Relaxed structures: P63/mmc Re(10-10) on Pbcn W2C(010)

4 cells of Re(10-10) on 2 of W2C(010), with [1-21-3] along [001]; the film is strained by +3.0% and −3.0% in the plane and +0.3% along its normal. The learned potential PET-MAD placed the film on the substrate, for up to three pairs of terminations. DFT then relaxed up to 6 Å on each side of the interface, with the rest of the substrate held and the rest of the film rigid, and the same atoms of each slab alone.

The interface (C16Re40W32), relaxed in r2SCAN+rVV10:
88
Lattice="0 5.1941 0 -9.4096 0 0 0 0 35.84" pbc="T T F"
C -7.061 1.294 6.66
C -2.356 1.294 6.66
W -5.804 2.858 7.001
W -1.1 2.858 7.001
W -8.311 4.918 7.003
W -3.607 4.918 7.003
W -5.789 0.4 8.223
W -1.085 0.4 8.223
W -8.322 2.187 8.224
W -3.617 2.187 8.224
C -7.056 3.89 8.232
C -2.351 3.89 8.232
C -4.705 1.295 9.814
C 0 1.295 9.814
W -5.922 3.035 9.819
W -1.218 3.035 9.819
W -8.194 4.747 9.816
W -3.489 4.747 9.816
W -5.921 0.425 11.294
W -1.216 0.425 11.294
W -8.195 2.166 11.294
W -3.49 2.166 11.294
C -4.705 3.893 11.29
C 0 3.893 11.29
C -7.067 1.302 12.842
C -2.342 1.291 12.842
W -1.129 3.019 12.848
W -5.845 3.033 12.852
W -8.28 4.767 12.851
W -3.563 4.752 12.85
W -5.837 0.424 14.281
W -1.12 0.414 14.303
W -8.289 2.18 14.299
W -3.564 2.169 14.285
C -7.073 3.905 14.356
C -2.332 3.882 14.356
C -4.7 1.297 15.82
C -0.003 1.297 15.887
W -1.193 3.016 15.927
W -5.899 3.06 15.907
W -3.501 4.729 15.909
W -8.221 4.771 15.929
W -6.002 0.412 17.145
W -1.281 0.296 17.224
W -3.412 2.18 17.164
W -8.122 2.303 17.198
C -4.695 3.905 17.509
C -9.38 3.909 17.855
Re -8.204 0.486 18.974
Re -1.132 2.154 18.971
Re -3.345 3.708 19.196
Re -5.979 4.14 19.232
Re -3.425 0.96 19.727
Re -5.865 1.691 19.671
Re -8.249 3.143 19.866
Re -1.073 4.685 19.872
Re -7.029 0.056 21.419
Re -9.363 1.325 21.408
Re -2.264 2.64 21.425
Re -4.644 3.922 21.429
Re -2.318 0.063 22.193
Re -4.658 1.329 22.212
Re -6.976 2.628 22.179
Re -9.355 3.923 22.223
Re -8.178 0.691 23.81
Re -1.118 1.985 23.814
Re -3.472 3.276 23.811
Re -5.827 4.591 23.808
Re -3.473 0.688 24.603
Re -5.826 1.987 24.603
Re -8.178 3.285 24.603
Re -1.121 4.584 24.603
Re -7.004 0.038 26.2
Re -9.356 1.337 26.2
Re -2.299 2.635 26.2
Re -4.652 3.934 26.2
Re -2.298 0.039 27.014
Re -4.65 1.337 27.014
Re -7.003 2.636 27.014
Re -9.355 3.934 27.014
Re -8.181 0.693 28.598
Re -1.124 1.992 28.598
Re -3.476 3.291 28.598
Re -5.829 4.589 28.598
Re -3.47 0.688 29.249
Re -5.823 1.986 29.249
Re -8.175 3.285 29.249
Re -1.118 4.583 29.249

The strained slab of P63/mmc Re(10-10) alone (Re40), relaxed in r2SCAN+rVV10:
40
Lattice="0 5.1941 0 -9.4096 0 0 0 0 24" pbc="T T F"
Re -8.165 0.688 6.924
Re -1.107 1.986 6.924
Re -3.46 3.285 6.924
Re -5.812 4.583 6.924
Re -3.462 0.69 7.6
Re -5.815 1.988 7.6
Re -8.167 3.287 7.6
Re -1.11 4.585 7.6
Re -6.99 0.039 9.182
Re -9.343 1.338 9.182
Re -2.285 2.636 9.182
Re -4.638 3.935 9.182
Re -2.285 0.04 9.991
Re -4.638 1.338 9.991
Re -6.99 2.637 9.991
Re -9.342 3.935 9.991
Re -8.166 0.689 11.593
Re -1.109 1.988 11.593
Re -3.461 3.286 11.593
Re -5.814 4.585 11.593
Re -3.461 0.689 12.396
Re -5.813 1.988 12.396
Re -8.165 3.286 12.396
Re -1.108 4.585 12.396
Re -6.991 0.039 13.993
Re -9.344 1.338 13.993
Re -2.286 2.636 13.993
Re -4.639 3.935 13.993
Re -2.285 0.04 14.807
Re -4.637 1.338 14.807
Re -6.99 2.637 14.807
Re -9.342 3.935 14.807
Re -8.168 0.694 16.391
Re -1.111 1.993 16.391
Re -3.464 3.292 16.391
Re -5.816 4.59 16.391
Re -3.458 0.689 17.042
Re -5.81 1.987 17.042
Re -8.162 3.286 17.042
Re -1.105 4.584 17.042

The interface (C16Re40W32), relaxed in r2SCAN+rVV10:
88
Lattice="0 5.1941 0 -9.4096 0 0 0 0 35.84" pbc="T T F"
C -7.062 3.896 6.644
C -2.357 3.896 6.644
W -6.066 0.396 6.931
W -1.361 0.396 6.931
W -8.04 2.192 6.934
W -3.335 2.192 6.934
C -4.706 1.294 8.271
C -0.001 1.294 8.271
W -5.897 3.009 8.278
W -1.192 3.009 8.278
W -8.216 4.775 8.28
W -3.511 4.775 8.28
W -5.91 0.425 9.8
W -1.205 0.425 9.8
W -8.207 2.167 9.798
W -3.502 2.167 9.798
C -4.705 3.893 9.787
C 0 3.893 9.787
C -7.057 1.299 11.338
C -2.352 1.299 11.338
W -5.844 3.02 11.311
W -1.139 3.02 11.311
W -8.271 4.77 11.313
W -3.566 4.77 11.313
W -5.86 0.437 12.85
W -1.16 0.405 12.82
W -8.252 2.16 12.85
W -3.554 2.188 12.82
C -7.051 3.893 12.79
C -2.366 3.899 12.8
W -1.225 2.981 14.331
W -5.872 3.051 14.322
W -8.239 4.749 14.302
C -4.662 1.34 14.392
C -0.057 1.26 14.383
W -3.5 4.816 14.36
W -8.227 2.12 15.842
C -4.714 3.938 15.841
C -0.013 3.868 15.775
W -5.898 0.499 15.87
W -1.237 0.373 15.956
W -3.491 2.249 15.952
W -6.021 3.112 17.234
W -8.181 4.72 17.204
W -1.122 2.876 17.261
W -3.615 4.945 17.355
C -7.078 1.29 17.49
C -2.249 1.245 17.912
Re -3.439 2.978 18.951
Re -1.112 4.704 18.979
Re -5.63 1.432 19.116
Re -8.295 1.057 19.262
Re -8.149 3.475 19.664
Re -5.735 4.212 19.767
Re -3.391 0.47 19.943
Re -1.145 2.034 19.895
Re -6.915 1.24 21.419
Re -4.557 2.483 21.435
Re -2.252 3.832 21.42
Re -9.319 5.1 21.444
Re -9.267 2.52 22.189
Re -6.971 3.837 22.229
Re -4.613 5.062 22.222
Re -2.24 1.237 22.266
Re -8.125 0.569 23.82
Re -5.76 1.867 23.824
Re -3.415 3.164 23.835
Re -1.06 4.455 23.828
Re -3.42 0.568 24.625
Re -1.068 1.867 24.625
Re -8.125 3.165 24.625
Re -5.772 4.464 24.625
Re -6.947 1.217 26.221
Re -4.594 2.515 26.221
Re -2.242 3.814 26.221
Re -9.299 5.112 26.221
Re -2.243 1.218 27.035
Re -9.3 2.516 27.035
Re -6.948 3.814 27.035
Re -4.596 5.113 27.035
Re -8.122 0.574 28.62
Re -5.769 1.872 28.62
Re -3.417 3.171 28.62
Re -1.065 4.469 28.62
Re -3.423 0.568 29.271
Re -1.071 1.866 29.271
Re -8.128 3.165 29.271
Re -5.775 4.463 29.271
